Relaxed structures from a DFT study of B on Ge's site in GeO2 (P3121)

They can include metastable forms, forms that only their symmetry keeps from distorting, and reference structures, such as a clean host or a free molecule. Many lattices were held, and may come from another functional. Learned potentials proposed many of the starting structures, and made any amorphous part.

A supercell with the defect (1 B, 41 Ge and 84 O atoms, charge +1, net moment 2 μB), relaxed in HSE06:
126
Lattice="-2.4936 4.3191 -11.3491 12.4682 -4.3191 0 -9.9746 -8.6383 0" pbc="T T T"
Ge 1.422 -6.425 -11.262
Ge 1.358 2.384 -11.23
O -1.738 -0.45 -10.852
O -6.709 -0.394 -10.863
O -4.245 -4.723 -10.84
O 3.22 -0.38 -10.834
O 8.189 -0.396 -10.831
O 0.799 -4.899 -10.731
O -9.225 -4.722 -10.482
O -3.796 -7.324 -9.971
O -1.231 -3.074 -9.99
O -6.258 -3.002 -9.989
O 3.731 -2.982 -10.013
O -3.762 1.325 -9.997
O 1.436 -7.563 -9.918
O 1.196 1.286 -9.901
Ge -5.229 -4.305 -9.467
Ge 4.754 -4.287 -9.51
B -10.152 -4.227 -9.504
Ge -2.737 0.015 -9.512
Ge 7.186 -0.002 -9.46
Ge -0.236 -4.382 -9.433
Ge 2.254 -0.026 -9.43
O 3.702 -5.592 -9.015
O -10.999 -5.444 -9.023
O 6.175 -1.32 -8.952
O -1.282 -5.671 -8.926
O -6.263 -5.602 -8.934
O -3.74 -1.258 -8.91
O 1.236 -1.337 -8.933
O -9.26 -3.928 -8.365
O -1.663 0.53 -8.222
O -1.783 -8.265 -8.083
O -4.232 -3.888 -8.102
O 0.737 -3.941 -8.055
O 5.716 -3.921 -8.104
O 3.249 0.415 -8.072
Ge 3.857 -6.674 -7.683
Ge -6.094 -6.683 -7.576
Ge -3.627 -2.355 -7.559
Ge 1.37 -2.403 -7.559
Ge 6.332 -2.382 -7.577
Ge -1.07 1.986 -7.551
Ge -1.173 -6.728 -7.548
O -4.457 -6.916 -7.056
O -7.006 -2.644 -7.11
O 7.982 -2.614 -7.07
O 0.469 -6.99 -7.041
O -1.988 -2.579 -7.036
O 3.015 -2.622 -7.048
O 0.546 1.755 -7.031
O 0.462 -10.199 -6.349
O 2.962 -6.195 -6.286
O -6.935 -6.022 -6.194
O -1.987 -6.045 -6.171
O -4.531 -1.715 -6.215
O 0.528 -1.721 -6.195
O 5.502 -1.741 -6.187
Ge -3.633 -6.264 -5.662
Ge 1.331 -6.338 -5.68
Ge 6.295 -6.289 -5.713
Ge -1.109 -1.953 -5.667
Ge 3.856 -1.956 -5.674
Ge 8.825 -1.906 -5.724
Ge -8.554 -6.262 -5.636
O 3.24 -9.053 -5.174
O -1.787 -9.031 -5.174
O 0.796 -4.774 -5.15
O 5.673 -4.756 -5.178
O -4.255 -4.723 -5.162
O -1.719 -0.397 -5.178
O 3.249 -0.412 -5.156
O -6.319 -3.045 -4.352
O 1.225 -7.385 -4.294
O -8.713 -7.329 -4.279
O -3.784 -7.324 -4.289
O -1.223 -3.024 -4.301
O 3.699 -3.007 -4.292
O 8.79 -2.954 -4.339
Ge 2.278 -8.662 -3.765
Ge -2.757 -8.628 -3.776
Ge -5.262 -4.31 -3.801
Ge -0.194 -4.326 -3.781
Ge 4.72 -4.317 -3.782
Ge 9.755 -4.295 -3.805
Ge 2.279 -0.009 -3.767
O -6.274 -5.618 -3.26
O -1.226 -5.619 -3.257
O 3.693 -5.624 -3.272
O 8.703 -5.59 -3.316
O 1.225 -1.288 -3.254
O 1.318 -10.011 -3.248
O 6.18 -1.277 -3.239
O -6.712 -8.238 -2.387
O -1.736 -8.228 -2.424
O 3.274 -8.241 -2.403
O -4.284 -3.863 -2.432
O 0.801 -3.895 -2.411
O 5.674 -3.871 -2.39
O 10.719 -3.929 -2.401
Ge -6.094 -6.687 -1.898
Ge -1.104 -6.699 -1.895
Ge 3.868 -6.688 -1.903
Ge -3.648 -2.328 -1.934
Ge 1.338 -2.336 -1.87
Ge 6.293 -2.334 -1.859
Ge 1.393 -11.051 -1.848
O 0.535 -6.956 -1.38
O -4.445 -6.905 -1.396
O 5.521 -6.879 -1.409
O -2.012 -2.591 -1.404
O 7.932 -2.594 -1.354
O 2.997 -11.374 -1.254
O 2.97 -2.458 -1.273
O 7.992 -5.975 -0.552
O 0.493 -10.364 -0.526
O -4.521 -10.29 -0.469
O -6.946 -6.112 -0.492
O 3.027 -6.066 -0.509
O -1.95 -6.044 -0.515
O 0.471 -1.706 -0.503
Ge -1.148 -10.588 -0.005
Ge -3.599 -6.259 -0.017
Ge 1.384 -6.314 -0.002
Ge 6.355 -6.223 -0.029
Ge -1.184 -1.929 -0.028
